Relaxed point defects in Gd2W4O15 (P21/c)

Each is one defect in a periodic cell, named by the atoms that it adds and removes. Nearby atoms may have rearranged, and its site needn't be the most stable one. Unless it was free, the lattice is the bulk crystal's, which may come from another functional.

One interstitial Si atom (Gd8O60SiW16, net moment 2 μB), relaxed in r2SCAN with the lattice free:
85
Lattice="-3.7774 -0.0591 -10.2776 0.7359 -9.6151 20.5896 0.8055 9.8037 20.673" pbc="T T T"
O -3.761 -0.061 -10.208
O -3.536 -1.681 -4.204
O -2.464 1.192 -4.145
O -1.963 -0.423 -1.814
W -2.856 2.519 0.062
O -2.879 -1.7 1.061
W -2.916 -3.729 1.199
O -2.133 1.321 1.201
Gd -2.788 -0.154 2.908
O -0.47 0.437 3.021
W -1.624 -3.696 3.476
O -1.726 -1.977 3.778
O -1.736 -4.814 5.075
O -1.43 4.757 5.159
O -1.316 2.082 6.707
W -1.241 3.832 6.799
O -2.487 -0.481 7.209
Gd -0.265 0.155 7.516
O -2.046 -5.05 8.087
O -2.015 4.52 8.234
O -0.174 1.732 9.246
O -1.039 -1.152 9.306
Si -0.689 -1.469 10.828
O 0.027 3.811 11.23
O -1.317 6.449 11.186
O -1.089 -3.018 11.29
O -2.709 -6.893 11.707
O -1.142 -0.224 11.825
W -2.68 -8.647 11.894
W -2.872 0.785 11.89
O -2.301 2.466 11.869
Gd -1.71 4.576 12.508
Gd -1.795 -4.944 12.607
O 0.331 -4.235 13.367
O 0.215 5.299 13.64
O -2.513 -3.407 14.238
O -2.539 6.146 14.245
O -1.652 -6.4 14.362
O 0.445 1.719 14.414
O -0.795 8.501 14.386
O -0.645 -1.128 14.459
O -1.843 3.404 14.548
W -1.725 -2.214 15.341
W -1.633 7.306 15.365
W -0.667 2.533 15.538
W -0.687 -7.31 15.559
O -0.444 6.468 16.352
O -0.763 -3.125 16.51
O -1.505 1.349 16.534
O 0.244 3.669 16.6
O 0.131 -6.174 16.672
O -2.513 4.651 17.32
O -2.581 -5.5 17.382
Gd -0.566 -4.563 18.301
Gd -0.479 5.211 18.356
O -1.276 -0.663 18.582
W 0.443 -0.967 18.948
O 0.525 7.216 18.911
W 0.535 8.966 19.054
O 0.453 -2.707 19.211
O -2.235 -3.51 19.57
O -0.835 -6.334 19.709
O -0.793 3.245 19.726
O -1.59 5.826 20.162
O 0.524 0.099 20.458
W -1.992 2.588 20.808
O -2.108 -1.481 21.663
O -1.13 1.547 22.034
O -0.202 5.27 22.558
O -0.315 -4.437 22.749
Gd -2.05 -0.177 23.602
O 0.259 0.025 23.607
W -1.15 -3.909 24.216
O -1.247 -2.173 24.408
O -2.42 1.519 25.071
O 0.812 -1.252 26.501
O -0.271 2.418 27.288
W -0.407 4.174 27.321
O -1.75 0.064 27.972
Gd 0.586 0.415 28.059
O -0.245 -1.107 29.75
O 0.687 1.705 30.083
W 0.618 -2.297 30.807
O 0.926 4.013 31.927
O -0.168 0.833 32.849
